Relaxed surfaces of KYO2 (R-3m)

Miller indices refer to the conventional cell with roughly a = 3.5 Å, c = 18.8 Å. A slab's termination, or an adsorbate's site, needn't be the most stable one. Unless it was free, the lattice is the bulk crystal's, which may come from another functional.

A (10-14) slab (6 K, 12 O and 6 Y atoms), relaxed in r2SCAN:
24
Lattice="3.4564 0 0 0 7.3682 0 0 0 28.5687" pbc="T T F"
K 1.728 2.477 7.765
O 0 4.708 7.915
Y 1.728 6.1 8.133
O 0 0.294 8.212
O 1.728 6.307 10.307
Y 0 0.491 10.485
K 0 4.095 10.525
O 1.728 1.962 10.717
O 0 0.558 12.801
Y 1.728 2.06 13.032
K 1.728 5.755 13.012
O 0 3.573 13.247
O 1.728 2.174 15.322
Y 0 3.687 15.537
K 0 7.36 15.557
O 1.728 5.189 15.768
O 0 3.785 17.852
K 1.728 1.652 18.043
Y 1.728 5.256 18.084
O 0 6.807 18.262
O 1.728 5.453 20.356
Y 0 7.015 20.436
O 1.728 1.039 20.654
K 0 3.27 20.804

A (0001) slab (6 K, 12 O and 6 Y atoms), relaxed in r2SCAN:
24
Lattice="3.4564 0 0 0 5.9867 0 0 0 34.1409" pbc="T T F"
K 0 0.129 8.081
O 1.728 5.071 9.667
O 0 1.931 9.802
Y 0 3.966 10.79
Y 1.728 1.008 10.958
O 1.728 3.034 11.996
O 0 5.945 12.057
K 0 2.013 13.988
K 1.728 4.967 13.955
O 1.728 1 15.914
O 0 3.989 15.92
Y 0 0 17.07
Y 1.728 2.993 17.07
O 0 1.998 18.221
O 1.728 4.987 18.227
K 1.728 1.019 20.186
K 0 3.974 20.153
O 0 0.042 22.084
O 1.728 2.953 22.145
Y 1.728 4.979 23.183
Y 0 2.021 23.351
O 0 4.056 24.339
O 1.728 0.916 24.474
K 0 5.857 26.059

A (10-17) slab (14 K, 28 O and 14 Y atoms), relaxed in r2SCAN:
56
Lattice="6.9129 0 0 -1.7282 9.3351 0 0 0 29.4622" pbc="T T F"
K 5.185 8.848 7.663
O -0.07 7.178 8.619
O 3.527 7.178 8.621
Y 1.729 5.763 8.912
Y 5.187 5.657 9.026
O 0.032 4.286 9.126
O 3.425 4.3 9.138
K 5.141 2.221 9.684
K 1.762 2.261 9.668
O -0.003 0.218 10.457
O 3.46 0.224 10.583
Y 0.011 8.079 10.708
Y 3.447 8.071 10.714
O 1.726 6.539 10.953
O 5.187 6.518 11.032
K 0.026 4.47 11.816
K 3.431 4.474 11.822
O 1.727 2.449 12.546
O 5.185 2.455 12.531
Y 0 0.948 12.717
Y 3.456 0.939 12.737
O -0.012 8.768 12.915
O 3.469 8.765 12.922
K 1.722 6.734 13.734
K 5.19 6.741 13.734
O 3.45 4.681 14.535
O 0.006 4.687 14.561
Y 1.728 3.165 14.74
Y 5.185 3.178 14.722
O -0.006 1.656 14.902
O 3.462 1.661 14.927
K -0.006 8.936 15.728
K 3.462 8.943 15.728
O 1.716 6.912 16.54
O 5.197 6.91 16.547
Y 0 5.394 16.745
Y 3.457 5.403 16.725
O 1.727 3.887 16.932
O 5.186 3.893 16.916
K -0.026 1.872 17.646
K 3.482 1.868 17.64
O -0.003 9.159 18.431
O 3.458 9.139 18.509
Y 1.738 7.606 18.749
Y 5.173 7.599 18.754
O 3.453 6.118 18.879
O 0.003 6.125 19.005
K 1.772 4.121 19.778
K 5.151 4.081 19.794
O 3.488 2.043 20.324
O -0.032 2.056 20.337
Y 1.726 0.685 20.436
Y 5.184 0.579 20.55
O 1.657 8.499 20.841
O 5.254 8.5 20.843
K 0 6.829 21.799
